Relaxed crystal structures

Zn(OH)F (Pnma), relaxed in HSE06:
{"group": "Pbnm", "cell": {"a": 4.7, "b": 10.349, "c": 3.151}, "sites": [["Zn", "4c", 0.0215, 0.8715, 0.25], ["F", "4c", 0.7094, 0.1972, 0.25], ["O", "4c", 0.2013, 0.0569, 0.25], ["H", "4c", 0.3987, 0.0826, 0.25]]}

Zn2(NH2)F3 (C2), relaxed in HSE06:
{"group": "I2", "cell": {"a": 5.611, "b": 4.99, "c": 8.755, "beta": 87.58}, "sites": [["Zn", "4c", 0.23, 0, 0.1133], ["N", "2a", 0, 0.2019, 0], ["F", "2b", 0.5, 0.8476, 0], ["F", "4c", 0.3916, 0.1911, 0.2737], ["H", "4c", 0.9127, 0.3276, 0.0745]]}

Zn2(NH2)F3 (Pmn21), relaxed in HSE06:
{"group": "Pmn2_1", "cell": {"a": 4.149, "b": 6.043, "c": 7.516}, "sites": [["Zn", "2a", 0, 0.8531, 0], ["Zn", "2a", 0, 0.3424, 0.7876], ["N", "2a", 0, 0.1748, 0.0086], ["F", "2a", 0, 0.6671, 0.7878], ["F", "2a", 0, 0.6708, 0.2242], ["F", "2a", 0, 0.2051, 0.5451], ["H", "4b", 0.1923, 0.223, 0.0829]]}

CdZn(NH2)F3 (Pmn21), relaxed in HSE06:
{"group": "Pmn2_1", "cell": {"a": 4.271, "b": 6.302, "c": 7.851}, "sites": [["Cd", "2a", 0, 0.865, 0], ["Zn", "2a", 0, 0.3568, 0.7894], ["N", "2a", 0, 0.2068, 1.0057], ["F", "2a", 0, 0.6648, 0.772], ["F", "2a", 0, 0.6766, 0.2431], ["F", "2a", 0, 0.2305, 0.5562], ["H", "4b", 0.1877, 0.2521, 0.0766]]}

CdZn(NH2)F3 (Cmc21), relaxed in HSE06:
{"group": "Cmc2_1", "cell": {"a": 6.273, "b": 8.853, "c": 7.277}, "sites": [["Cd", "4a", 0, 0.0105, 0], ["Zn", "4a", 0, 0.3584, 0.2223], ["N", "4a", 0, 0.2548, -0.0105], ["F", "4a", 0, 0.2309, 0.4401], ["F", "8b", 0.2562, 0.4839, 0.2452], ["H", "8b", 0.1286, 0.2858, 0.9142]]}

CdZn(NH2)F3 (P21), relaxed in HSE06:
{"group": "P2_1", "cell": {"a": 6.382, "b": 7.731, "c": 8.549, "beta": 90.09}, "sites": [["Cd", "2a", 0.8696, 0, 0.8739], ["Zn", "2a", 0.3545, 0.7897, 0.876], ["N", "2a", 0.2067, 0.01, 0.871], ["F", "2a", 0.6606, 0.7772, 0.879], ["F", "2a", 0.6688, 0.2385, 0.882], ["F", "2a", 0.1995, 0.5639, 0.8689], ["H", "2a", 0.2519, 0.0847, 0.9631], ["H", "2a", 0.2462, 0.0815, 0.7759], ["Zn", "2a", 0.854, 0.0247, 0.3762], ["Cd", "2a", 0.3515, 0.8214, 0.3751], ["N", "2a", 0.1574, 0.0496, 0.3768], ["F", "2a", 0.693, 0.8107, 0.372], ["F", "2a", 0.6578, 0.2295, 0.3686], ["F", "2a", 0.204, 0.5577, 0.3826], ["H", "2a", 0.2013, 0.1236, 0.4696], ["H", "2a", 0.2048, 0.1192, 0.2822]]}

CdZn3(NH2)2F6 (Pmn21), relaxed in HSE06:
{"group": "Pmn2_1", "cell": {"a": 4.207, "b": 12.335, "c": 7.708}, "sites": [["Cd", "2a", 0, 0.9259, 0], ["Zn", "2a", 0, 0.184, 0.8004], ["N", "2a", 0, 0.0998, 0.0137], ["F", "2a", 0, 0.342, 0.7941], ["F", "2a", 0, 0.8321, 0.2523], ["F", "2a", 0, 0.1282, 0.5558], ["H", "4b", 0.1904, 0.1228, 0.0863], ["Zn", "2a", 0, 0.4328, 0.0012], ["Zn", "2a", 0, 0.6647, 0.7782], ["N", "2a", 0, 0.5907, 0.0015], ["F", "2a", 0, 0.8234, 0.7687], ["F", "2a", 0, 0.3446, 0.2187], ["F", "2a", 0, 0.594, 0.5464], ["H", "4b", 0.1901, 0.6149, 0.073]]}

Cd2Zn4(NH2)3F9 (Pmn21), relaxed in HSE06:
{"group": "Pmn2_1", "cell": {"a": 12.687, "b": 6.211, "c": 7.741}, "sites": [["Cd", "4b", 0.3322, 0.8708, 0], ["Zn", "4b", 0.3343, 0.3597, 0.7865], ["N", "4b", 0.3379, 0.2162, 0.0093], ["F", "4b", 0.3327, 0.6721, 0.7669], ["F", "4b", 0.3314, 0.6801, 0.2466], ["F", "4b", 0.3377, 0.217, 0.5545], ["H", "4b", 0.2754, 0.2625, 0.0826], ["H", "4b", 0.4017, 0.2599, 0.0803], ["Zn", "2a", 0, 0.8406, 0.0073], ["Zn", "2a", 0, 0.3354, 0.8012], ["N", "2a", 0, 0.156, 0.0084], ["F", "2a", 0, 0.651, 0.8052], ["F", "2a", 0, 0.6675, 0.2279], ["F", "2a", 0, 0.2336, 0.5573], ["H", "4b", 0.0631, 0.2039, 0.08]]}

CdZn(NH2)F3 (Pmn21), relaxed in HSE06:
{"group": "Pmn2_1", "cell": {"a": 4.269, "b": 12.725, "c": 7.78}, "sites": [["Cd", "2a", 0, 0.9337, 0], ["Zn", "2a", 0, 0.1818, 0.7874], ["N", "2a", 0, 0.1025, 0.0014], ["F", "2a", 0, 0.3362, 0.7771], ["F", "2a", 0, 0.8329, 0.2379], ["F", "2a", 0, 0.1204, 0.5511], ["H", "4b", 0.1875, 0.1243, 0.0739], ["Zn", "2a", 0, 0.4271, 0.9786], ["Cd", "2a", 0, 0.6712, 0.7751], ["N", "2a", 0, 0.579, 1.0071], ["F", "2a", 0, 0.8417, 0.7639], ["F", "2a", 0, 0.3312, 0.182], ["F", "2a", 0, 0.5904, 0.5175], ["H", "4b", 0.1876, 0.601, 0.079]]}

Cd2Zn4(NH2)3F9 (Pmn21), relaxed in HSEsol:
{"group": "Pmn2_1", "cell": {"a": 12.491, "b": 6.118, "c": 7.581}, "sites": [["Cd", "4b", 0.3327, 0.8733, 0], ["Zn", "4b", 0.3347, 0.3624, 0.7864], ["N", "4b", 0.3386, 0.2201, 0.0123], ["F", "4b", 0.3327, 0.6765, 0.7621], ["F", "4b", 0.3314, 0.6768, 0.2471], ["F", "4b", 0.3377, 0.2186, 0.5518], ["H", "4b", 0.2745, 0.2659, 0.087], ["H", "4b", 0.4032, 0.2649, 0.0858], ["Zn", "2a", 0, 0.8433, 0.0068], ["Zn", "2a", 0, 0.3385, 0.8011], ["N", "2a", 0, 0.1599, 0.0113], ["F", "2a", 0, 0.6561, 0.8], ["F", "2a", 0, 0.6617, 0.2261], ["F", "2a", 0, 0.2417, 0.5527], ["H", "4b", 0.0643, 0.2089, 0.0846]]}

Cd2Zn4(NH2)3F9 (P21), relaxed in HSE06:
{"group": "P2_1", "cell": {"a": 6.245, "b": 7.714, "c": 12.687, "beta": 90.03}, "sites": [["Cd", "2a", 0.873, 0, 0.9154], ["Zn", "2a", 0.3585, 0.7867, 0.9186], ["N", "2a", 0.2168, 0.0105, 0.9137], ["F", "2a", 0.6701, 0.77, 0.917], ["F", "2a", 0.6741, 0.2445, 0.9161], ["F", "2a", 0.2081, 0.5587, 0.9139], ["H", "2a", 0.2609, 0.0852, 0.9761], ["H", "2a", 0.2617, 0.0808, 0.8498], ["Zn", "2a", 0.858, 0.0336, 0.5809], ["Cd", "2a", 0.3536, 0.8272, 0.5849], ["N", "2a", 0.1668, 0.0613, 0.5841], ["F", "2a", 0.7023, 0.8154, 0.5854], ["F", "2a", 0.6672, 0.2435, 0.5871], ["F", "2a", 0.2018, 0.5614, 0.5824], ["H", "2a", 0.2131, 0.1335, 0.6471], ["H", "2a", 0.2121, 0.1339, 0.521], ["Zn", "2a", 0.8426, 0.0127, 0.2539], ["Zn", "2a", 0.3334, 0.8064, 0.2467], ["N", "2a", 0.156, 0.0157, 0.2505], ["F", "2a", 0.649, 0.8144, 0.2496], ["F", "2a", 0.6645, 0.2293, 0.2466], ["F", "2a", 0.2084, 0.5678, 0.254], ["H", "2a", 0.2025, 0.0881, 0.3135], ["H", "2a", 0.2011, 0.0888, 0.1875]]}

Cd2Zn4(NH2)3F9 (Cmc21), relaxed in HSE06:
{"group": "Cmc2_1", "cell": {"a": 6.244, "b": 8.64, "c": 21.263}, "sites": [["Zn", "4a", 0, 0.0088, 0], ["N", "4a", 0, 0.2355, 0.9946], ["Zn", "4a", 0, 0.3587, 0.0699], ["F", "4a", 0, 0.2383, 0.1474], ["F", "8b", 0.2616, 0.4867, 0.0741], ["H", "8b", 0.1287, 0.2689, 0.9689], ["Cd", "4a", 0, 0.99, 0.1638], ["N", "4a", 0, 0.7404, 0.1597], ["Zn", "4a", 0, 0.6382, 0.2402], ["F", "4a", 0, 0.7631, 0.3162], ["F", "8b", 0.258, 0.511, 0.2483], ["H", "8b", 0.129, 0.7093, 0.1337], ["Cd", "4a", 0, 0.01, 0.3362], ["N", "4a", 0, 0.2594, 0.3321], ["Zn", "4a", 0, 0.3598, 0.4131], ["F", "4a", 0, 0.2153, 0.4843], ["F", "8b", 0.2572, 0.4875, 0.4212], ["H", "8b", 0.1291, 0.2915, 0.3063]]}
